Relaxed point defects in Ni25Si9 (P-3)

Each is one defect in a periodic cell, named by the atoms that it adds and removes. Nearby atoms may have rearranged, and its site needn't be the most stable one. Unless it was free, the lattice is the bulk crystal's, which may come from another functional.

One interstitial B atom (BNi50Si18), relaxed in r2SCAN with the lattice free:
69
Lattice="3.3061 5.7264 0 0 -11.4528 0.0001 0.0001 22.9055 -19.2344" pbc="T T T"
Ni 0.019 11.454 -18.818
Ni 1.745 19.084 -18.648
Ni 2.457 23.324 -18.648
Ni 2.467 26.314 -18.648
Ni 0.019 15.272 -18.111
Si 1.093 13.272 -17.479
Si 1.214 17.202 -17.479
Si 1.056 21.069 -17.479
Ni 0.019 19.09 -16.656
Ni 0.019 11.454 -16.451
Ni 1.765 15.284 -16.273
Ni 2.462 19.48 -16.273
Ni 2.441 22.504 -16.273
Ni 0.872 9.517 -15.102
Ni 1.27 13.162 -15.102
Ni 1.22 17.411 -15.102
Si 0.019 15.272 -14.727
Si 0.019 7.637 -14.157
Si 0.019 11.454 -14.138
Ni 2.218 11.219 -13.735
Ni 2.021 15.394 -13.735
Ni 2.429 19.203 -13.735
Ni 1.005 6.094 -12.617
Ni 0.862 9.262 -12.617
Ni 1.496 13.281 -12.617
Ni 0.019 3.819 -12.154
Ni 0.019 11.454 -11.789
Si 2.171 7.685 -11.362
Si 2.29 11.476 -11.362
Si 2.207 15.203 -11.362
Ni 0.019 7.637 -10.81
Ni 1.125 5.358 -10.271
Ni 1.439 9.734 -10.271
Ni 0.798 13.544 -10.271
Ni 0.019 0.002 -9.29
Ni 1.732 7.594 -9.036
Ni 2.431 11.901 -9.036
Ni 2.506 14.868 -9.036
Ni 0.019 3.819 -8.602
Si 1.058 1.861 -7.922
Si 1.195 5.699 -7.922
Si 1.109 9.625 -7.922
Ni 0.019 7.637 -7.069
Ni 0.019 0.002 -6.908
Ni 1.77 3.824 -6.706
Ni 2.453 8.026 -6.706
Ni 2.445 11.06 -6.706
Ni 0.872 -1.931 -5.539
Ni 1.266 1.707 -5.539
Ni 1.224 5.956 -5.539
Si 0.019 3.819 -5.19
Si 0.019 -3.816 -4.589
Si 0.019 0.002 -4.56
Ni 2.217 -0.225 -4.182
Ni 2.03 3.938 -4.182
Ni 2.422 7.745 -4.182
Ni 1.002 -5.352 -3.033
Ni 0.857 -2.197 -3.033
Ni 1.503 1.827 -3.034
Ni 0.019 -7.633 -2.686
Ni 0.019 0.002 -2.163
Si 2.164 -3.772 -1.789
Si 2.29 0.03 -1.789
Si 2.214 3.746 -1.789
Ni 0.019 -3.816 -1.2
B 0.019 -7.633 -0.751
Ni 1.192 -6.037 -0.643
Ni 1.356 -1.689 -0.643
Ni 0.814 2.005 -0.643
